Relaxed structures from a DFT study of the etch step (*O)2SiF(OH) + HF(g) + NH3(g) → (*O)SiF2(OH) + *OH + NH3(g) (HF breaking the Si-O back bond, with NH3 as the proton's relay) on amorphous SiO2 with 4.1 OH per nm²

They can include metastable forms and reference structures, such as a clean host or a free molecule. Learned potentials proposed many of the starting structures, and made any amorphous part.

A slab (F2H12O59Si29), relaxed in r2SCAN+rVV10 with the first 34 atoms held:
102
Lattice="12.0481 0 0 -0.1842 12.0409 0 0 0 27.5" pbc="T T F"
H 6.495 8.504 6
H 1.397 2.37 6.221
H 5.891 4.253 6.189
H 11.44 11.547 6.235
O 0.269 11.591 6.618
O 0.771 2.226 6.933
O 8.161 3.645 7.092
H 10.633 4.226 7.212
Si 6.606 3.958 7.436
Si 6.571 8.685 7.449
Si 0.771 0.764 7.654
O 7.192 10.182 7.743
H 2.94 4.14 7.884
Si 9.444 3.98 8.027
O 5.941 2.668 8.148
O 7.549 7.546 8.092
O 5.076 8.57 8.086
O 2.237 0.405 8.21
O 6.488 5.182 8.481
O 9.145 0.083 8.704
O 11.695 0.874 8.784
O 9.067 5.368 8.81
O 3.884 10.753 8.875
O 9.703 2.679 8.951
Si 7.654 6.183 8.968
Si 7.948 10.878 9
Si 3.326 0.06 9.347
Si 10.2 1.178 9.301
Si 4.285 9.267 9.312
O 8.806 9.659 9.647
O 2.968 8.441 9.835
O 6.863 11.426 10.101
O 5.329 9.28 10.562
O 2.308 11.819 10.685
Si 3.011 4.301 9.333
O 3.004 5.895 9.483
O 4.471 1.165 9.659
Si 5.36 2.517 9.664
O 4.383 3.75 9.986
O 1.804 3.595 10.155
O 7.277 6.487 10.492
Si 2.834 7.03 10.589
O 6.535 2.631 10.794
O 10.348 1.114 10.902
Si 9.175 9.468 11.226
O 1.385 6.799 11.291
O 11.721 3.306 11.541
O 10.661 9.98 11.522
O 4.112 7.05 11.602
Si 1.292 3.324 11.671
O 8.981 7.952 11.745
Si 7.099 11.511 11.71
O 9.046 3.224 11.773
Si 10.459 2.379 11.912
Si 7.639 7.065 11.944
Si 4.971 8.404 11.931
O 7.994 0.879 12.018
Si 7.613 2.441 11.989
Si 1.992 0.285 12.135
O 8.143 10.353 12.102
O 1.927 1.92 12.211
O 0.312 11.787 12.343
O 6.396 7.92 12.543
O 1.68 4.587 12.643
H 8.529 5.14 12.67
O 5.861 11.419 12.741
Si 1.158 6.133 12.763
Si 11.416 10.582 12.819
O 4.027 9.291 12.885
O 7.904 5.822 12.956
O 2.739 11.626 13.258
O 10.718 1.85 13.401
O 11.695 6.145 13.397
O 0.227 9.34 13.392
O 7.157 2.822 13.492
O 1.949 7.191 13.72
O 10.352 11.244 13.869
Si 3.388 10.315 13.972
Si 1.178 8.479 14.39
Si 5.952 11.392 14.406
Si 10.31 0.709 14.477
H 7.424 5.637 14.604
H 8.008 10.484 14.565
O 8.762 1.005 14.818
Si 7.425 1.942 14.867
O 2.31 9.509 14.885
O 7.115 10.399 14.907
O 4.556 10.805 14.949
O 6.229 0.863 14.958
Si 11.347 6.486 14.968
O 9.782 6.865 15.121
O 0.173 7.783 15.46
O 7.46 5.631 15.584
O 11.267 0.773 15.773
O 11.714 5.151 15.809
H 7.373 3.883 16.003
O 7.495 2.925 16.124
Si 8.607 6.589 16.19
H 11.258 1.562 16.317
F 8.027 7.958 16.676
H 11.571 5.165 16.758
F 9.219 5.872 17.457

A slab (F2H12O59Si29), relaxed in r2SCAN+rVV10 with the first 34 atoms held:
102
Lattice="12.0481 0 0 -0.1842 12.0409 0 0 0 27.5" pbc="T T F"
H 6.495 8.504 6
H 1.397 2.37 6.221
H 5.891 4.253 6.189
H 11.44 11.547 6.235
O 0.269 11.591 6.618
O 0.771 2.226 6.933
O 8.161 3.645 7.092
H 10.633 4.226 7.212
Si 6.606 3.958 7.436
Si 6.571 8.685 7.449
Si 0.771 0.764 7.654
O 7.192 10.182 7.743
H 2.94 4.14 7.884
Si 9.444 3.98 8.027
O 5.941 2.668 8.148
O 7.549 7.546 8.092
O 5.076 8.57 8.086
O 2.237 0.405 8.21
O 6.488 5.182 8.481
O 9.145 0.083 8.704
O 11.695 0.874 8.784
O 9.067 5.368 8.81
O 3.884 10.753 8.875
O 9.703 2.679 8.951
Si 7.654 6.183 8.968
Si 7.948 10.878 9
Si 3.326 0.06 9.347
Si 10.2 1.178 9.301
Si 4.285 9.267 9.312
O 8.806 9.659 9.647
O 2.968 8.441 9.835
O 6.863 11.426 10.101
O 5.329 9.28 10.562
O 2.308 11.819 10.685
Si 3.012 4.292 9.331
O 2.999 5.887 9.478
O 4.471 1.164 9.659
Si 5.362 2.515 9.663
O 4.385 3.748 9.989
O 1.806 3.57 10.138
O 7.275 6.484 10.494
Si 2.835 7.026 10.58
O 6.544 2.627 10.785
O 10.34 1.113 10.904
Si 9.171 9.474 11.227
O 1.383 6.798 11.279
O 11.732 3.297 11.547
O 10.649 10 11.531
O 4.115 7.041 11.591
Si 1.304 3.308 11.66
O 8.992 7.951 11.731
Si 7.091 11.504 11.717
O 9.048 3.217 11.782
Si 10.464 2.373 11.921
Si 7.653 7.066 11.94
Si 4.973 8.395 11.924
O 7.97 0.877 12.048
Si 7.609 2.444 11.992
Si 1.988 0.275 12.135
O 8.119 10.332 12.098
O 1.936 1.91 12.213
O 0.311 11.781 12.348
O 6.399 7.913 12.543
O 1.728 4.578 12.61
H 8.549 5.134 12.646
Si 1.173 6.11 12.742
O 5.842 11.392 12.74
Si 11.386 10.603 12.839
O 4.028 9.265 12.894
O 7.954 5.833 12.955
O 2.734 11.606 13.253
O 10.725 1.85 13.408
O 11.722 6.066 13.4
O 0.175 9.347 13.426
O 7.125 2.868 13.477
O 1.93 7.191 13.707
O 10.33 11.28 13.874
Si 3.377 10.296 13.969
Si 1.142 8.469 14.385
Si 5.933 11.429 14.404
Si 10.267 0.731 14.498
H 7.235 5.538 14.6
H 7.454 9.762 14.655
O 8.75 1.14 14.848
O 6.188 0.905 14.931
Si 7.374 2.001 14.866
F 8.274 8.08 14.893
O 2.292 9.489 14.877
O 4.547 10.798 14.942
Si 11.55 6.289 15.025
O 7.215 10.642 14.957
O 9.984 6.231 15.368
O 0.155 7.734 15.458
O 7.357 5.71 15.553
O 11.217 0.784 15.803
O 0.256 5.07 15.777
Si 8.542 6.784 15.77
H 7.285 3.938 16.035
O 7.345 2.976 16.133
H 11.139 1.539 16.388
H 0.857 5.278 16.494
F 8.525 7.214 17.274

A slab (F2H12O59Si29), relaxed in r2SCAN+rVV10 with the first 34 atoms held:
102
Lattice="12.0481 0 0 -0.1842 12.0409 0 0 0 27.5" pbc="T T F"
H 6.495 8.504 6
H 1.397 2.37 6.221
H 5.891 4.253 6.189
H 11.44 11.547 6.235
O 0.269 11.591 6.618
O 0.771 2.226 6.933
O 8.161 3.645 7.092
H 10.633 4.226 7.212
Si 6.606 3.958 7.436
Si 6.571 8.685 7.449
Si 0.771 0.764 7.654
O 7.192 10.182 7.743
H 2.94 4.14 7.884
Si 9.444 3.98 8.027
O 5.941 2.668 8.148
O 7.549 7.546 8.092
O 5.076 8.57 8.086
O 2.237 0.405 8.21
O 6.488 5.182 8.481
O 9.145 0.083 8.704
O 11.695 0.874 8.784
O 9.067 5.368 8.81
O 3.884 10.753 8.875
O 9.703 2.679 8.951
Si 7.654 6.183 8.968
Si 7.948 10.878 9
Si 3.326 0.06 9.347
Si 10.2 1.178 9.301
Si 4.285 9.267 9.312
O 8.806 9.659 9.647
O 2.968 8.441 9.835
O 6.863 11.426 10.101
O 5.329 9.28 10.562
O 2.308 11.819 10.685
Si 3.013 4.291 9.331
O 3 5.886 9.478
O 4.471 1.164 9.659
Si 5.363 2.514 9.663
O 4.386 3.748 9.989
O 1.806 3.571 10.14
O 7.273 6.484 10.493
Si 2.837 7.026 10.579
O 6.545 2.624 10.784
O 10.34 1.114 10.903
Si 9.171 9.472 11.226
O 1.384 6.798 11.277
O 11.73 3.298 11.545
O 10.648 9.999 11.532
O 4.116 7.041 11.591
Si 1.302 3.308 11.661
O 8.992 7.948 11.729
Si 7.091 11.503 11.718
O 9.047 3.215 11.784
Si 10.464 2.372 11.922
Si 7.653 7.065 11.939
Si 4.973 8.396 11.925
O 7.972 0.874 12.049
Si 7.608 2.44 11.993
Si 1.987 0.274 12.135
O 8.117 10.328 12.099
O 1.934 1.91 12.214
O 0.31 11.779 12.348
O 6.4 7.912 12.543
O 1.724 4.579 12.613
H 8.547 5.129 12.641
Si 1.17 6.112 12.739
O 5.842 11.393 12.74
Si 11.384 10.603 12.84
O 4.029 9.265 12.894
O 7.953 5.829 12.951
O 2.733 11.605 13.253
O 10.728 1.849 13.408
O 11.723 6.072 13.401
O 0.172 9.345 13.429
O 7.12 2.863 13.475
O 1.932 7.187 13.709
O 10.329 11.281 13.873
Si 3.376 10.295 13.97
Si 1.14 8.467 14.385
Si 5.933 11.425 14.405
Si 10.269 0.733 14.501
H 7.231 5.553 14.596
H 7.465 9.762 14.62
O 6.192 0.9 14.935
O 8.752 1.145 14.852
Si 7.373 2.001 14.868
F 8.319 8.081 14.864
O 2.29 9.486 14.876
O 4.544 10.799 14.942
Si 11.55 6.28 15.033
O 7.211 10.627 14.952
O 9.984 6.2 15.37
O 7.349 5.736 15.548
O 0.157 7.725 15.458
O 11.22 0.783 15.804
O 0.219 5.063 15.824
Si 8.553 6.79 15.759
H 7.282 3.944 16.029
O 7.337 2.982 16.129
H 1.063 5.219 16.25
H 11.135 1.529 16.401
F 8.534 7.239 17.256

A slab (F2H12O59Si29), relaxed in r2SCAN+rVV10 with the first 34 atoms held:
102
Lattice="12.0481 0 0 -0.1842 12.0409 0 0 0 27.5" pbc="T T F"
H 6.495 8.504 6
H 1.397 2.37 6.221
H 5.891 4.253 6.189
H 11.44 11.547 6.236
O 0.269 11.59 6.618
O 0.771 2.226 6.933
O 8.161 3.645 7.092
H 10.634 4.226 7.212
Si 6.606 3.958 7.436
Si 6.571 8.685 7.449
Si 0.771 0.764 7.654
O 7.192 10.182 7.744
H 2.94 4.14 7.884
Si 9.444 3.98 8.027
O 5.941 2.668 8.148
O 7.549 7.546 8.092
O 5.076 8.57 8.086
O 2.237 0.405 8.21
O 6.488 5.182 8.481
O 9.145 0.083 8.704
O 11.695 0.874 8.784
O 9.067 5.368 8.81
O 3.884 10.753 8.875
O 9.703 2.679 8.951
Si 7.654 6.183 8.968
Si 7.948 10.878 9
Si 3.326 0.06 9.346
Si 10.2 1.178 9.301
Si 4.285 9.267 9.312
O 8.806 9.659 9.647
O 2.968 8.441 9.835
O 6.863 11.426 10.101
O 5.329 9.28 10.562
O 2.308 11.819 10.685
Si 3.016 4.295 9.328
O 2.999 5.888 9.473
O 4.468 1.166 9.661
Si 5.358 2.516 9.659
O 4.387 3.751 9.989
O 1.813 3.566 10.138
O 7.294 6.47 10.501
Si 2.836 7.025 10.577
O 6.541 2.617 10.776
O 10.366 1.119 10.903
Si 9.164 9.46 11.229
O 1.383 6.792 11.273
O 11.745 3.307 11.55
O 10.636 10.014 11.543
O 4.108 7.039 11.592
O 9.054 3.228 11.732
Si 1.318 3.31 11.661
O 9.006 7.936 11.702
Si 7.104 11.507 11.712
Si 10.466 2.395 11.896
Si 4.99 8.379 11.92
O 8.008 0.875 12.01
Si 7.63 2.44 11.954
Si 7.678 7.035 11.969
Si 1.991 0.273 12.135
O 8.115 10.328 12.105
O 1.94 1.908 12.218
O 0.311 11.787 12.362
O 6.408 7.898 12.523
O 1.74 4.577 12.613
H 8.583 5.134 12.683
Si 1.176 6.108 12.735
Si 11.393 10.596 12.841
O 5.865 11.448 12.761
O 4.059 9.267 12.897
O 7.978 5.821 12.987
O 2.739 11.597 13.249
O 10.677 1.897 13.406
O 11.728 6.066 13.388
O 0.187 9.345 13.424
O 7.165 2.824 13.453
O 1.94 7.185 13.701
O 10.361 11.288 13.906
Si 3.381 10.283 13.96
Si 1.148 8.457 14.381
Si 5.904 11.469 14.415
Si 10.307 0.755 14.485
O 8.338 8.175 14.638
O 8.737 0.998 14.842
Si 7.425 1.99 14.838
H 7.768 8.955 14.788
O 2.3 9.477 14.873
O 4.541 10.809 14.944
O 6.199 0.937 14.972
Si 11.524 6.286 15.013
O 7.132 10.556 14.985
H 7.954 11.052 15.092
O 9.958 6.24 15.333
O 0.159 7.72 15.45
Si 8.621 7.039 15.716
O 11.246 0.87 15.79
O 0.191 5.059 15.797
H 7.374 3.957 15.917
F 7.464 5.963 15.857
O 7.536 3.018 16.062
H 11.28 1.706 16.259
H 0.932 5.261 16.37
F 8.769 7.643 17.165

A slab (F2H12O59Si29), relaxed in r2SCAN+rVV10 with the first 34 atoms held:
102
Lattice="12.0481 0 0 -0.1842 12.0409 0 0 0 27.5" pbc="T T F"
H 6.495 8.504 6
H 1.397 2.37 6.221
H 5.891 4.253 6.189
H 11.44 11.547 6.235
O 0.269 11.591 6.618
O 0.771 2.226 6.933
O 8.161 3.645 7.092
H 10.633 4.226 7.212
Si 6.606 3.958 7.436
Si 6.571 8.685 7.449
Si 0.771 0.764 7.654
O 7.192 10.182 7.743
H 2.94 4.14 7.884
Si 9.444 3.98 8.027
O 5.941 2.668 8.148
O 7.549 7.546 8.092
O 5.076 8.57 8.086
O 2.237 0.405 8.21
O 6.488 5.182 8.481
O 9.145 0.083 8.704
O 11.695 0.874 8.784
O 9.067 5.368 8.81
O 3.884 10.753 8.875
O 9.703 2.679 8.951
Si 7.654 6.183 8.968
Si 7.948 10.878 9
Si 3.326 0.06 9.347
Si 10.2 1.178 9.301
Si 4.285 9.267 9.312
O 8.806 9.659 9.647
O 2.968 8.441 9.835
O 6.863 11.426 10.101
O 5.329 9.28 10.562
O 2.308 11.819 10.685
Si 3.011 4.302 9.334
O 3.021 5.896 9.47
O 4.473 1.163 9.658
Si 5.362 2.514 9.667
O 4.381 3.745 9.989
O 1.8 3.614 10.164
O 7.293 6.438 10.523
Si 2.845 7.025 10.583
O 6.52 2.623 10.82
O 10.321 1.073 10.901
Si 9.204 9.455 11.211
O 1.402 6.795 11.284
O 11.708 3.256 11.524
O 10.698 9.951 11.49
O 4.131 7.04 11.589
Si 1.272 3.324 11.672
O 8.992 7.936 11.708
Si 7.107 11.46 11.714
O 9.038 3.156 11.793
Si 10.45 2.333 11.92
Si 7.633 7.098 11.949
Si 4.944 8.42 11.916
Si 7.604 2.419 12.01
Si 1.995 0.295 12.131
O 7.926 0.847 12.084
O 8.194 10.347 12.088
O 1.938 1.929 12.212
O 0.316 11.793 12.319
O 6.395 8.011 12.505
O 1.618 4.587 12.658
O 5.869 11.262 12.736
Si 1.13 6.148 12.757
Si 11.449 10.562 12.785
O 3.954 9.276 12.854
O 7.813 5.978 13.109
O 11.657 6.248 13.323
O 0.289 9.329 13.332
O 2.734 11.637 13.269
O 10.744 1.786 13.397
O 7.128 2.788 13.533
O 1.958 7.166 13.73
O 10.398 11.187 13.865
Si 3.354 10.301 13.96
H 5.805 4.313 14.102
Si 1.19 8.462 14.375
Si 5.963 11.264 14.393
Si 10.345 0.645 14.478
Si 7.189 5.944 14.594
O 9.688 7.532 14.632
O 5.835 5.078 14.69
Si 11.107 6.746 14.8
O 6.27 0.738 14.904
O 8.817 1.005 14.859
Si 7.439 1.841 14.87
H 9.679 8.457 14.895
H 7.051 9.407 14.945
O 2.298 9.502 14.899
O 7.184 10.362 14.94
O 4.549 10.725 14.937
F 6.844 7.367 15.187
O 0.145 7.809 15.427
F 8.247 5.322 15.592
O 11.311 0.702 15.77
O 10.983 5.458 15.757
H 10.095 5.202 16.018
O 7.43 2.76 16.187
H 6.811 3.491 16.244
H 11.269 1.472 16.341
